Relaxed structures from a DFT study of a Si vacancy near the interface of pseudomorphic Si0.75Ge0.25 on Si(001)

They can include metastable forms and reference structures, such as a clean host or a free molecule. Learned potentials proposed many of the starting structures, and made any amorphous part.

A periodic cell (Ge60Si419), relaxed in HSE06:
479
Lattice="12.174 12.174 0 -12.174 12.174 0 0 0 32.9198" pbc="T T T"
Si -0.608 1.853 0.685
Ge -1.83 5.473 0.705
Si 1.831 6.68 0.696
Si -6.706 7.929 0.696
Si 5.466 7.921 0.69
Ge -3.055 9.136 0.706
Ge 9.119 9.135 0.705
Ge 0.631 10.307 0.683
Si -7.902 11.571 0.699
Si 4.271 11.563 0.706
Si -4.261 12.777 0.674
Si 7.915 12.772 0.678
Si -0.611 14.032 0.683
Si -9.135 15.205 0.698
Si 3.038 15.206 0.7
Si -5.496 16.463 0.676
Si 6.679 16.462 0.678
Ge -1.833 17.651 0.707
Si 1.829 18.859 0.7
Ge 0.631 22.482 0.681
Si -6.067 6.112 2.046
Si 6.105 6.109 2.045
Ge 0.014 0.025 2.083
Si -1.205 3.631 2.1
Si 2.406 4.848 2.052
Si -2.422 7.309 2.114
Si 1.232 8.475 2.101
Si -7.316 9.744 2.077
Si 4.855 9.734 2.077
Si -3.705 10.983 2.08
Si 8.469 10.979 2.082
Ge 0.013 12.201 2.081
Si -8.514 13.391 2.072
Si 3.659 13.388 2.072
Ge -4.865 14.62 2.074
Ge 7.309 14.617 2.075
Si -1.205 15.808 2.1
Si 2.407 17.024 2.053
Si -2.423 19.485 2.116
Si 1.232 20.653 2.103
Ge 4.248 5.496 3.433
Si -4.263 6.711 3.433
Ge 4.25 17.672 3.435
Si -4.265 18.884 3.433
Si -3.011 3.029 3.474
Si 0.603 4.275 3.457
Si -0.592 7.892 3.474
Si -9.132 9.14 3.461
Si 3.039 9.134 3.462
Si -5.505 10.356 3.457
Si 6.666 10.35 3.456
Ge -1.869 11.57 3.495
Ge 10.304 11.568 3.495
Si -10.307 12.785 3.464
Si 1.865 12.785 3.465
Si -6.705 13.971 3.457
Si 5.468 13.969 3.459
Si -3.01 15.204 3.474
Si 0.604 16.451 3.457
Si -0.591 20.068 3.474
Si 3.609 7.318 4.84
Si -4.879 8.518 4.787
Si 7.293 8.515 4.788
Si -1.2 9.708 4.828
Si -9.704 10.977 4.824
Si 2.467 10.974 4.823
Si -6.085 12.179 4.839
Si 6.085 12.174 4.839
Si 3.613 19.497 4.84
Si -1.2 21.882 4.828
Ge 1.21 2.435 4.871
Ge -3.642 4.879 4.854
Si 0.005 6.076 4.857
Si -2.454 13.42 4.897
Si 9.718 13.418 4.896
Ge 1.21 14.61 4.87
Ge -7.305 15.8 4.877
Ge 4.869 15.8 4.878
Ge -3.642 17.054 4.854
Si 0.007 18.252 4.857
Si 1.823 6.68 6.229
Ge -6.692 7.887 6.21
Ge 5.478 7.882 6.209
Ge -3.039 9.079 6.207
Ge 0.621 10.368 6.228
Si -7.911 11.62 6.205
Si 4.259 11.614 6.206
Si -4.288 12.818 6.228
Si 7.884 12.814 6.226
Si 1.824 18.858 6.227
Ge -3.04 21.252 6.204
Ge 0.621 22.543 6.225
Si -0.642 1.825 6.275
Si 3.031 3.049 6.291
Si -1.79 5.463 6.256
Si -0.64 14.001 6.277
Si 3.03 15.224 6.291
Si -5.467 16.427 6.269
Si 6.708 16.426 6.269
Si -1.789 17.639 6.255
Si -0.001 0.029 7.65
Si -1.216 3.649 7.646
Si 2.43 4.877 7.632
Si -2.453 7.245 7.626
Si 1.209 8.495 7.59
Ge -7.29 9.792 7.609
Ge 4.879 9.782 7.609
Ge -3.634 10.979 7.621
Ge 8.539 10.975 7.619
Si -8.517 13.4 7.629
Si 3.656 13.398 7.627
Si -4.872 14.615 7.629
Si 7.302 14.612 7.627
Si -1.216 15.826 7.646
Si 2.43 17.053 7.631
Si -6.095 18.224 7.634
Si 6.08 18.226 7.633
Si -2.452 19.421 7.624
Si 1.21 20.673 7.587
Si 0.001 12.204 7.652
Si 0.615 4.262 9.01
Si 4.262 5.441 9.003
Si -4.271 6.647 8.987
Ge -0.619 7.912 9.013
Ge 3.004 9.135 9.018
Si -5.461 10.364 9.019
Si 6.711 10.353 9.012
Si -1.797 11.579 9.035
Si 10.377 11.574 9.033
Si -10.34 12.804 8.999
Si 1.835 12.804 9.002
Si -6.698 14.032 8.994
Si 5.476 14.028 8.991
Si -3.05 15.208 9.005
Si 9.125 15.201 9.006
Si 0.614 16.443 9.011
Si 4.262 17.618 9
Si -4.27 18.821 8.983
Ge -0.619 20.091 9.011
Ge 3.006 21.32 9.011
Si 1.254 2.45 10.371
Si -3.689 4.839 10.366
Si 0.028 6.069 10.396
Ge 3.657 7.256 10.435
Ge -4.861 8.505 10.391
Ge 7.315 8.501 10.391
Si -1.221 9.763 10.42
Si -9.8 10.988 10.387
Si 2.377 10.984 10.387
Ge -6.054 12.212 10.403
Ge 6.119 12.2 10.39
Si -2.444 13.392 10.378
Si 9.732 13.383 10.379
Si 1.254 14.63 10.37
Si -7.308 15.818 10.403
Si 4.866 15.818 10.395
Si -3.689 17.02 10.366
Si 0.026 18.252 10.396
Ge 3.657 19.443 10.421
Si -1.221 21.936 10.425
Ge -1.852 5.501 11.748
Ge -0.582 1.789 11.761
Si 3.041 3.049 11.779
Si 1.802 6.652 11.822
Si -6.679 7.875 11.813
Si 5.503 7.868 11.818
Si -3.036 9.164 11.791
Si 9.138 9.161 11.796
Si 0.606 10.338 11.781
Ge -7.958 11.581 11.784
Ge 4.224 11.574 11.78
Si -4.215 12.822 11.816
Si 7.956 12.798 11.803
Ge -0.586 13.977 11.758
Si 3.043 15.232 11.775
Si -5.484 16.436 11.772
Si 6.689 16.426 11.769
Ge -1.857 17.689 11.75
Si 1.806 18.85 11.809
Si 0.606 22.516 11.786
Si -2.473 7.336 13.146
Si 1.24 8.518 13.135
Si 7.327 14.622 13.143
Si 1.234 20.7 13.145
Ge -1.219 3.648 13.196
Si 2.433 4.837 13.19
Ge -7.304 9.713 13.208
Ge 4.889 9.709 13.209
Si -3.645 10.977 13.165
Si 8.535 10.97 13.175
Si 0.004 12.134 13.169
Si -8.568 13.415 13.177
Si 3.61 13.415 13.16
Si -4.836 14.655 13.165
Ge -1.218 15.843 13.195
Si 2.444 17.044 13.166
Si -6.075 18.234 13.187
Si 6.096 18.234 13.171
Si -2.479 19.516 13.164
Si 0.011 24.302 13.187
Si 4.258 5.47 14.545
Si -4.26 6.696 14.531
Ge -0.618 7.939 14.524
Si 10.357 11.547 14.547
Si -1.823 11.562 14.531
Si 1.818 12.751 14.521
Ge -6.692 14.011 14.543
Ge 5.479 13.999 14.54
Si 0.644 16.444 14.546
Si 4.261 17.655 14.54
Ge -0.624 20.128 14.539
Si 0.633 4.211 14.579
Si 3.017 9.102 14.565
Si -5.441 10.36 14.563
Si 6.745 10.354 14.583
Si -10.351 12.736 14.553
Si 9.096 15.234 14.563
Si -3.067 15.292 14.593
Si -4.265 18.884 14.562
Si 3.005 21.282 14.584
Si -3.659 4.883 15.916
Ge 0.017 6.06 15.945
Si 3.655 7.289 15.918
Si -4.846 8.518 15.901
Si 7.331 8.524 15.95
Si -1.23 9.772 15.931
Si -9.761 10.938 15.948
Si 2.416 10.945 15.899
Si 6.083 12.146 15.946
Si -6.087 12.155 15.935
Ge -2.456 13.407 15.925
Ge 9.715 13.378 15.948
Ge 1.227 14.596 15.927
Si -7.302 15.855 15.945
Si 4.872 15.855 15.926
Si 3.66 19.47 15.927
Ge 1.192 2.354 16.007
Si -3.627 17.122 15.991
Ge 0.02 18.261 15.965
Si -1.23 21.946 15.968
Si -1.847 5.441 17.309
Si 1.862 6.697 17.32
Si -6.668 7.91 17.258
Si 5.478 7.921 17.276
Si -3.039 9.122 17.286
Si 9.142 9.145 17.348
Si 0.6 10.365 17.284
Si -7.918 11.551 17.282
Si 4.228 11.562 17.265
Si -4.294 12.773 17.317
Si 7.873 12.769 17.337
Si -0.621 14.025 17.329
Si -9.102 15.214 17.324
Si 3.078 15.227 17.302
Si 6.696 16.449 17.28
Si -5.472 16.462 17.301
Si 1.871 18.873 17.336
Si 0.591 22.517 17.347
Si -0.662 1.713 17.446
Si -1.81 17.75 17.419
Si -6.078 6.093 18.643
Si -2.435 7.29 18.648
Si 1.203 8.529 18.645
Si -7.249 9.733 18.621
Si 4.808 9.737 18.621
Si 3.653 13.39 18.645
Si 7.284 14.62 18.65
Si -1.231 3.624 18.685
Si 2.452 4.866 18.674
Si 6.114 6.119 18.658
Si -3.642 10.949 18.654
Si 8.468 10.944 18.706
Si -0.002 12.187 18.659
Si -8.539 13.364 18.66
Si -4.885 14.618 18.656
Si -1.224 15.856 18.683
Si 2.457 17.038 18.667
Si 1.269 20.707 18.693
Si -2.311 19.643 18.851
Si -0.128 24.177 18.869
Si 0.612 4.248 20.019
Si 4.284 5.491 20.02
Si -4.256 6.687 20.011
Si -0.613 7.905 20.006
Si -9.045 9.125 19.983
Si 3.014 9.138 20.01
Si -5.455 10.34 20.011
Si 6.602 10.353 19.985
Si -1.823 11.568 20.014
Si -10.376 12.735 20.028
Si 1.824 12.8 20.009
Si -6.71 13.991 20.017
Si 5.466 14.005 20.012
Si -3.057 15.23 20.022
Si 9.108 15.193 20.018
Si 0.62 16.459 20.013
Si 4.282 17.651 20.015
Si -4.232 18.926 20.029
Si 10.14 11.301 20.335
Si -0.404 20.336 20.314
Si -9.717 10.904 21.348
Si 1.206 2.408 21.368
Si -3.655 4.856 21.375
Si 0.005 6.081 21.368
Si 3.654 7.319 21.365
Si -4.858 8.513 21.372
Si 7.282 8.58 21.352
Si -1.219 9.736 21.366
Si 2.422 10.97 21.369
Si -6.087 12.163 21.364
Si 6.062 12.183 21.371
Si -2.442 13.397 21.369
Si 9.68 13.36 21.394
Si 1.215 14.627 21.374
Si -7.303 15.827 21.372
Si 4.871 15.827 21.376
Si -3.646 17.074 21.368
Si 0.055 18.291 21.392
Si 3.678 19.472 21.371
Si 9.205 9.445 22.41
Si 0.536 22.219 22.413
Si -0.628 1.769 22.705
Si 3.035 3.038 22.719
Si -1.819 5.455 22.724
Si 1.829 6.701 22.726
Si -6.681 7.913 22.732
Si 5.477 7.935 22.729
Si -3.036 9.121 22.731
Si 0.599 10.358 22.728
Si -7.912 11.548 22.727
Si 4.244 11.57 22.73
Si -4.264 12.777 22.728
Si -0.619 14.026 22.724
Si 3.049 15.206 22.732
Si -5.471 16.445 22.722
Si 6.688 16.451 22.736
Si -1.81 17.712 22.704
Si 7.853 12.837 22.759
Si 1.884 18.817 22.755
Si -2.384 19.679 23.88
Si -0.052 24.153 23.884
Si 8.496 10.991 24.044
Si 1.241 20.664 24.039
Si -1.213 3.614 24.075
Si 2.437 4.869 24.077
Si -6.085 6.095 24.097
Si 6.098 6.107 24.069
Si -2.428 7.287 24.085
Si 1.211 8.527 24.083
Si -7.289 9.738 24.085
Si 4.853 9.746 24.086
Si -3.647 10.953 24.087
Si -0.009 12.192 24.084
Si -8.535 13.375 24.066
Si 3.646 13.388 24.094
Si -4.873 14.61 24.077
Si 7.274 14.646 24.113
Si -1.224 15.867 24.074
Si 2.463 17.008 24.112
Si -10.405 12.69 25.327
Si -4.203 18.967 25.325
Si 0.608 4.246 25.43
Si 4.269 5.485 25.43
Si -4.253 6.69 25.45
Si -0.609 7.908 25.444
Si -9.125 9.132 25.419
Si 3.033 9.135 25.445
Si -5.47 10.346 25.448
Si 6.688 10.35 25.422
Si 10.347 11.546 25.384
Si -1.827 11.574 25.447
Si 1.816 12.79 25.448
Si -6.706 13.994 25.429
Si -3.044 15.234 25.43
Si 9.131 15.214 25.444
Si 0.606 16.44 25.444
Si -0.61 20.11 25.381
Si 5.461 14.009 25.461
Si 4.274 17.645 25.461
Si 1.199 2.374 26.731
Si -3.637 17.107 26.729
Si -3.649 4.863 26.809
Si 0 6.075 26.798
Si 3.651 7.305 26.792
Si -4.864 8.518 26.805
Si 7.315 8.532 26.772
Si -1.218 9.74 26.802
Si -9.749 10.95 26.771
Si 2.43 10.963 26.803
Si -6.09 12.176 26.796
Si 6.09 12.175 26.794
Si -2.437 13.407 26.8
Si 9.754 13.374 26.773
Si 1.21 14.616 26.808
Si -7.305 15.826 26.782
Si 4.868 15.826 26.826
Si -0.017 18.282 26.77
Si 3.644 19.48 26.789
Si -1.218 21.915 26.77
Si -0.605 1.819 28.143
Si 5.487 7.912 28.136
Si 9.136 9.136 28.143
Si -7.924 11.565 28.143
Si 7.923 12.774 28.144
Si -9.145 15.187 28.112
Si -5.466 16.465 28.113
Si -1.832 17.661 28.139
Si 1.812 18.882 28.142
Si 0.605 22.522 28.14
Si -1.825 5.473 28.164
Si 1.827 6.69 28.153
Si -6.7 7.91 28.15
Si -3.042 9.135 28.165
Si 0.609 10.348 28.163
Si 4.262 11.568 28.158
Si -4.266 12.792 28.155
Si -0.612 14.006 28.168
Si 3.036 15.224 28.171
Si 6.7 16.428 28.172
Si -1.213 3.644 29.518
Si 2.429 4.847 29.49
Si 6.08 6.087 29.502
Si -2.439 7.302 29.518
Si 1.222 8.519 29.517
Si -7.308 9.737 29.503
Si 4.878 9.734 29.503
Si -3.655 10.967 29.52
Si 8.526 10.956 29.514
Si -12.168 12.172 29.507
Si 0.003 12.176 29.521
Si -8.524 13.393 29.508
Si 3.653 13.395 29.524
Si -4.869 14.633 29.495
Si 7.31 14.595 29.52
Si -1.224 15.839 29.518
Si 2.424 17.059 29.513
Si 6.076 18.259 29.518
Si -2.442 19.48 29.504
Si 1.215 20.704 29.511
Si 0.617 4.258 30.874
Si 4.251 5.468 30.864
Si -4.273 6.698 30.874
Si -0.609 7.907 30.87
Si -9.124 9.127 30.873
Si 3.058 9.122 30.872
Si 6.694 10.349 30.872
Si -5.488 10.354 30.871
Si -1.825 11.576 30.878
Si 10.354 11.573 30.871
Si -10.345 12.782 30.875
Si 1.828 12.782 30.885
Si -6.696 14.014 30.868
Si 5.479 13.999 30.889
Si -3.051 15.221 30.875
Si 9.131 15.208 30.88
Si 0.609 16.445 30.879
Si 4.249 17.657 30.885
Si -4.273 18.872 30.864
Si -0.614 20.084 30.862
Si 1.221 2.434 32.242
Si -3.679 4.864 32.224
Si 0.021 6.092 32.232
Si 3.648 7.294 32.243
Si -4.902 8.52 32.23
Si 7.273 8.514 32.227
Si -1.221 9.736 32.211
Si -9.699 10.962 32.226
Si 2.477 10.957 32.228
Si -6.087 12.182 32.235
Si 6.088 12.168 32.247
Si -2.433 13.399 32.246
Si 9.746 13.389 32.25
Si 1.218 14.615 32.242
Si -7.318 15.828 32.245
Si 4.855 15.828 32.248
Si -3.681 17.045 32.224
Si 0.016 18.276 32.236
Si -1.221 21.91 32.208
Si 3.647 19.481 32.255

A periodic cell (Ge60Si419, charge -1, net moment 1 μB), relaxed in HSE06:
479
Lattice="12.174 12.174 0 -12.174 12.174 0 0 0 32.9198" pbc="T T T"
Si -0.607 1.859 0.684
Ge -1.827 5.478 0.707
Si 1.836 6.687 0.698
Si -6.703 7.934 0.697
Si 5.473 7.931 0.695
Ge -3.05 9.141 0.707
Ge 9.124 9.14 0.705
Ge 0.636 10.312 0.682
Si -7.897 11.577 0.699
Si 4.273 11.569 0.706
Si -4.256 12.782 0.675
Si 7.917 12.777 0.678
Si -0.608 14.036 0.682
Si -9.131 15.211 0.698
Si 3.038 15.21 0.7
Si -5.491 16.469 0.677
Si 6.679 16.467 0.679
Ge -1.829 17.655 0.707
Si 1.831 18.864 0.7
Ge 0.634 22.487 0.68
Si -6.067 6.115 2.046
Si 6.108 6.114 2.047
Ge 0.015 0.029 2.082
Si -1.203 3.634 2.101
Si 2.408 4.852 2.052
Si -2.421 7.313 2.115
Si 1.234 8.48 2.102
Si -7.315 9.748 2.077
Si 4.858 9.741 2.08
Si -3.702 10.986 2.08
Si 8.47 10.983 2.082
Ge 0.015 12.204 2.08
Si -8.512 13.394 2.071
Si 3.66 13.392 2.073
Ge -4.862 14.624 2.075
Ge 7.309 14.621 2.076
Si -1.203 15.811 2.1
Si 2.406 17.028 2.053
Si -2.421 19.488 2.116
Si 1.233 20.657 2.103
Ge 4.25 5.498 3.434
Si -4.262 6.712 3.433
Ge 4.25 17.673 3.434
Si -4.262 18.887 3.434
Si -3.01 3.03 3.474
Si 0.605 4.277 3.457
Si -0.59 7.894 3.474
Si -9.131 9.14 3.461
Si 3.042 9.137 3.464
Si -5.503 10.357 3.457
Si 6.669 10.354 3.458
Ge -1.867 11.571 3.495
Ge 10.306 11.57 3.495
Si -10.306 12.787 3.463
Si 1.867 12.786 3.465
Si -6.703 13.973 3.457
Si 5.469 13.97 3.459
Si -3.008 15.206 3.475
Si 0.605 16.452 3.457
Si -0.59 20.069 3.474
Si 3.609 7.319 4.841
Si -4.879 8.518 4.787
Si 7.293 8.516 4.789
Si -1.2 9.708 4.828
Si -9.705 10.976 4.822
Si 2.467 10.974 4.824
Si -6.086 12.178 4.838
Si 6.086 12.175 4.84
Si 3.611 19.496 4.839
Si -1.2 21.883 4.828
Ge 1.21 2.435 4.87
Ge -3.642 4.879 4.854
Si 0.005 6.076 4.857
Si -2.455 13.42 4.896
Si 9.718 13.419 4.896
Ge 1.21 14.61 4.871
Ge -7.305 15.8 4.878
Ge 4.869 15.8 4.878
Ge -3.641 17.054 4.855
Si 0.006 18.252 4.857
Si 1.822 6.678 6.229
Ge -6.693 7.883 6.209
Ge 5.478 7.88 6.21
Ge -3.04 9.076 6.206
Ge 0.621 10.365 6.228
Si -7.912 11.617 6.203
Si 4.26 11.612 6.206
Si -4.289 12.815 6.227
Si 7.885 12.813 6.226
Si 1.824 18.855 6.228
Ge -3.039 21.25 6.205
Ge 0.621 22.541 6.225
Si -0.641 1.823 6.275
Si 3.03 3.047 6.29
Si -1.79 5.461 6.256
Si -0.641 13.999 6.277
Si 3.03 15.221 6.291
Si -5.467 16.424 6.269
Si 6.708 16.424 6.268
Si -1.789 17.637 6.256
Si -0.002 0.025 7.65
Si -1.217 3.646 7.646
Si 2.426 4.873 7.632
Si -2.455 7.241 7.627
Si 1.206 8.492 7.59
Ge -7.294 9.786 7.606
Ge 4.877 9.779 7.61
Ge -3.637 10.974 7.619
Ge 8.538 10.972 7.619
Si -8.52 13.396 7.627
Si 3.655 13.395 7.627
Si -4.875 14.611 7.628
Si 7.302 14.609 7.627
Si -1.217 15.822 7.647
Si 2.429 17.05 7.631
Si -6.098 18.221 7.634
Si 6.079 18.222 7.633
Si -2.454 19.417 7.625
Si 1.207 20.669 7.588
Si -0.002 12.2 7.651
Si 0.612 4.257 9.012
Si 4.258 5.435 9.002
Si -4.273 6.64 8.987
Ge -0.622 7.906 9.014
Ge 3.001 9.129 9.018
Si 6.709 10.349 9.012
Si -5.466 10.353 9.014
Si -1.8 11.571 9.033
Si 10.375 11.569 9.034
Si -10.343 12.799 8.999
Si 1.833 12.798 8.999
Si -6.701 14.024 8.992
Si 5.476 14.023 8.99
Si -3.052 15.201 9.004
Si 9.125 15.196 9.005
Si 0.614 16.436 9.011
Si 4.262 17.612 9.001
Si -4.273 18.816 8.983
Ge -0.62 20.085 9.012
Ge 3.003 21.314 9.011
Si 1.249 2.443 10.372
Si -3.69 4.832 10.366
Si 0.023 6.062 10.399
Ge 3.65 7.249 10.434
Ge -4.865 8.497 10.39
Ge 7.311 8.494 10.39
Si -1.226 9.756 10.421
Si -9.805 10.981 10.387
Si 2.372 10.979 10.386
Ge -6.064 12.198 10.395
Ge 6.117 12.195 10.39
Si -2.448 13.382 10.376
Si 9.73 13.377 10.38
Si 1.254 14.621 10.37
Si -7.315 15.81 10.4
Si 4.867 15.811 10.395
Si -3.693 17.012 10.365
Si 0.024 18.244 10.397
Ge 3.655 19.436 10.422
Si -1.225 21.93 10.425
Ge -1.86 17.679 11.748
Ge -0.585 1.78 11.764
Si 3.037 3.039 11.78
Ge -1.856 5.492 11.754
Si 1.797 6.642 11.825
Si -6.682 7.866 11.815
Si 5.496 7.86 11.814
Si -3.04 9.153 11.792
Si 9.134 9.153 11.796
Si 0.602 10.33 11.78
Ge -7.963 11.571 11.784
Ge 4.219 11.568 11.777
Si -4.224 12.8 11.803
Si 7.954 12.791 11.804
Ge -0.589 13.965 11.754
Si 3.045 15.221 11.773
Si -5.491 16.424 11.767
Si 6.69 16.416 11.77
Si 1.804 18.841 11.81
Si 0.603 22.507 11.787
Si 1.233 8.509 13.136
Si -4.854 14.626 13.145
Si 7.327 14.612 13.148
Si 1.23 20.69 13.146
Ge -1.223 3.638 13.203
Si 2.425 4.825 13.193
Si -2.48 7.327 13.152
Ge -7.311 9.704 13.21
Ge 4.88 9.702 13.203
Si -3.652 10.964 13.165
Si 8.53 10.961 13.175
Si 0.001 12.124 13.168
Si -8.578 13.403 13.178
Si 3.611 13.406 13.163
Ge -1.222 15.828 13.19
Si 2.445 17.031 13.163
Si -6.085 18.223 13.179
Si 6.095 18.223 13.17
Si -2.483 19.505 13.161
Si 0.004 24.292 13.189
Si 4.252 5.459 14.544
Si -4.268 6.688 14.54
Ge -0.624 7.926 14.527
Si -1.828 11.547 14.529
Si 10.351 11.536 14.55
Si 1.817 12.741 14.521
Ge -6.703 13.996 14.542
Ge 5.482 13.985 14.547
Si 0.643 16.43 14.537
Si 4.264 17.642 14.537
Si -4.275 18.868 14.55
Ge -0.629 20.116 14.539
Si 0.628 4.195 14.588
Si 3.011 9.092 14.563
Si -5.448 10.35 14.567
Si 6.735 10.344 14.575
Si -10.359 12.723 14.558
Si 9.094 15.221 14.573
Si -3.085 15.252 14.561
Si 3 21.27 14.587
Si -3.664 4.873 15.922
Ge 0.011 6.047 15.95
Si 3.648 7.28 15.916
Si -4.861 8.511 15.912
Si 7.319 8.513 15.933
Si -1.235 9.76 15.933
Si 2.415 10.936 15.899
Si -6.099 12.142 15.94
Ge -2.463 13.39 15.921
Ge 1.225 14.585 15.925
Si -7.316 15.84 15.944
Si 4.874 15.844 15.93
Si -3.655 17.07 15.941
Si 3.657 19.453 15.921
Ge 1.18 2.335 16.019
Si -9.774 10.925 15.955
Si 6.09 12.132 15.954
Ge 9.715 13.364 15.959
Ge 0.017 18.24 15.953
Si -1.239 21.934 15.968
Si -1.851 5.428 17.317
Si 1.857 6.686 17.321
Si -6.688 7.907 17.272
Si 5.472 7.91 17.27
Si -3.046 9.113 17.29
Si 0.598 10.353 17.283
Si -7.931 11.541 17.29
Si 4.228 11.552 17.265
Si -4.302 12.762 17.317
Si -0.624 14.005 17.324
Si -9.111 15.201 17.328
Si 3.076 15.219 17.303
Si -5.484 16.446 17.291
Si 6.696 16.436 17.29
Si -1.847 17.675 17.342
Si 1.868 18.866 17.326
Si -3.048 21.289 17.331
Si 7.883 12.739 17.355
Si 0.582 22.494 17.354
Si -0.665 1.682 17.47
Si -6.086 6.086 18.648
Si 1.203 8.521 18.646
Si -7.298 9.723 18.647
Si 4.811 9.729 18.62
Si 3.655 13.381 18.644
Si -1.234 3.608 18.692
Si 2.443 4.856 18.677
Si 6.099 6.102 18.651
Si -2.439 7.281 18.652
Si -3.657 10.939 18.658
Si 8.494 10.912 18.726
Si -0.005 12.172 18.657
Si -8.549 13.355 18.67
Si -4.89 14.61 18.655
Si 7.292 14.603 18.658
Si -1.227 15.835 18.668
Si 2.45 17.03 18.662
Si -2.349 19.53 18.735
Si 1.213 20.663 18.691
Si -0.131 24.14 18.901
Si 0.607 4.244 20.025
Si 4.276 5.482 20.017
Si -4.261 6.68 20.016
Si -0.616 7.903 20.008
Si -9.119 9.132 20.008
Si 3.017 9.13 20.008
Si -5.478 10.334 20.014
Si 6.608 10.344 19.982
Si -1.831 11.563 20.012
Si -10.378 12.727 20.048
Si 1.824 12.789 20.007
Si -6.713 13.986 20.019
Si 5.466 14.001 20.016
Si -3.06 15.226 20.015
Si 9.118 15.168 20.037
Si 0.613 16.449 20.01
Si 4.268 17.655 20.017
Si -4.242 18.909 20
Si -0.57 20.265 20.171
Si 10.161 11.219 20.401
Si 7.32 8.579 21.339
Si 0.025 18.307 21.329
Si 1.204 2.41 21.378
Si -3.651 4.847 21.378
Si 0.007 6.083 21.371
Si 3.667 7.317 21.364
Si -4.867 8.511 21.375
Si -1.22 9.735 21.367
Si -9.743 10.92 21.407
Si 2.428 10.964 21.367
Si -6.082 12.166 21.373
Si 6.072 12.179 21.37
Si 9.704 13.328 21.408
Si -2.438 13.399 21.367
Si 1.219 14.62 21.362
Si -7.303 15.825 21.373
Si 4.869 15.831 21.373
Si -3.648 17.075 21.358
Si 3.658 19.482 21.371
Si 9.274 9.479 22.353
Si 0.498 22.401 22.55
Si -0.623 1.789 22.735
Si 3.037 3.042 22.725
Si -1.82 5.468 22.729
Si 1.837 6.706 22.724
Si -6.695 7.922 22.732
Si 5.503 7.942 22.714
Si -3.042 9.128 22.731
Si 0.601 10.362 22.725
Si -7.907 11.562 22.73
Si 4.25 11.577 22.728
Si -4.257 12.785 22.727
Si -0.613 14.031 22.719
Si 3.041 15.226 22.728
Si -5.469 16.449 22.718
Si 6.687 16.456 22.737
Si -1.804 17.72 22.682
Si 1.833 18.872 22.728
Si 7.863 12.839 22.763
Si -2.358 19.704 23.85
Si 8.532 10.991 24.029
Si 1.239 20.736 24.037
Si 0.012 24.253 23.998
Si -1.21 3.637 24.083
Si 2.445 4.878 24.08
Si -6.089 6.104 24.093
Si 6.11 6.117 24.064
Si -2.43 7.3 24.086
Si 1.218 8.534 24.082
Si -7.29 9.749 24.091
Si 4.872 9.752 24.078
Si -3.645 10.962 24.088
Si -0.006 12.198 24.08
Si -8.522 13.39 24.081
Si 3.647 13.403 24.087
Si -4.864 14.621 24.077
Si 7.278 14.652 24.113
Si -1.22 15.881 24.062
Si 2.441 17.053 24.084
Si -4.18 18.987 25.304
Si -3.041 3.052 25.449
Si 0.615 4.265 25.44
Si 4.281 5.497 25.428
Si -4.256 6.701 25.449
Si -0.606 7.92 25.444
Si -9.125 9.142 25.428
Si 3.047 9.144 25.438
Si -5.468 10.355 25.449
Si 6.714 10.361 25.409
Si -1.823 11.583 25.445
Si 10.359 11.577 25.402
Si -10.369 12.762 25.402
Si 1.82 12.799 25.443
Si -6.693 14.009 25.434
Si -3.035 15.248 25.424
Si 0.607 16.456 25.434
Si 4.261 17.661 25.449
Si -0.597 20.132 25.373
Si 5.463 14.018 25.458
Si -3.625 17.126 26.718
Si 1.224 2.425 26.779
Si -3.65 4.875 26.809
Si 0.004 6.091 26.802
Si 3.658 7.315 26.791
Si -4.861 8.529 26.806
Si 7.326 8.541 26.764
Si -1.213 9.752 26.802
Si -9.735 10.966 26.786
Si 2.439 10.972 26.797
Si -6.084 12.186 26.799
Si 6.1 12.181 26.785
Si -2.432 13.419 26.796
Si 9.753 13.392 26.788
Si 1.213 14.63 26.799
Si -7.293 15.842 26.787
Si 4.863 15.84 26.814
Si -0.012 18.3 26.762
Si 3.653 19.495 26.794
Si -1.213 21.93 26.771
Si 3.051 3.05 28.143
Si 5.498 7.923 28.13
Si 9.142 9.147 28.141
Si -5.452 16.482 28.109
Si -1.823 17.674 28.134
Si 1.817 18.893 28.139
Si 0.611 22.534 28.143
Si -0.6 1.837 28.154
Si -1.823 5.484 28.165
Si 1.834 6.705 28.155
Si -6.693 7.917 28.156
Si -3.037 9.144 28.165
Si 0.616 10.359 28.159
Si -7.914 11.576 28.154
Si 4.271 11.577 28.151
Si -4.259 12.802 28.154
Si 7.922 12.789 28.15
Si -0.606 14.018 28.163
Si 3.038 15.234 28.166
Si 6.695 16.439 28.168
Si 0.011 0.009 29.51
Si -1.212 3.658 29.526
Si 2.441 4.875 29.509
Si -6.093 6.093 29.522
Si 6.088 6.1 29.501
Si -2.435 7.311 29.52
Si 1.227 8.532 29.517
Si -7.299 9.746 29.509
Si 4.884 9.742 29.499
Si -3.649 10.976 29.52
Si 8.529 10.966 29.514
Si 0.008 12.187 29.517
Si -8.515 13.407 29.515
Si 3.657 13.403 29.518
Si -4.862 14.645 29.492
Si 7.306 14.608 29.521
Si -1.219 15.85 29.513
Si 2.426 17.068 29.51
Si -2.437 19.49 29.502
Si 1.22 20.713 29.51
Si -3.044 3.044 30.882
Si 0.622 4.27 30.879
Si 4.264 5.487 30.875
Si -4.268 6.705 30.876
Si -0.604 7.915 30.869
Si -9.119 9.134 30.873
Si 3.065 9.131 30.871
Si -5.48 10.361 30.875
Si 6.698 10.357 30.872
Si -1.818 11.583 30.876
Si 10.358 11.581 30.871
Si -10.34 12.792 30.878
Si 1.833 12.79 30.882
Si -6.687 14.025 30.871
Si 5.478 14.007 30.89
Si -3.045 15.23 30.873
Si 0.613 16.453 30.877
Si 4.251 17.664 30.884
Si -4.266 18.882 30.864
Si -0.609 20.092 30.861
Si 1.224 2.443 32.243
Si -3.677 4.871 32.228
Si 0.024 6.102 32.235
Si -4.898 8.525 32.231
Si 7.278 8.522 32.228
Si -1.217 9.743 32.211
Si -9.695 10.969 32.226
Si 2.481 10.965 32.226
Si -6.081 12.19 32.236
Si 6.089 12.176 32.246
Si -2.429 13.406 32.244
Si 9.746 13.397 32.249
Si 1.221 14.621 32.239
Si -7.313 15.838 32.247
Si 4.855 15.835 32.25
Si -3.677 17.052 32.223
Si 0.019 18.282 32.234
Si -1.218 21.916 32.207
Si 3.656 7.308 32.25
Si 3.65 19.488 32.256
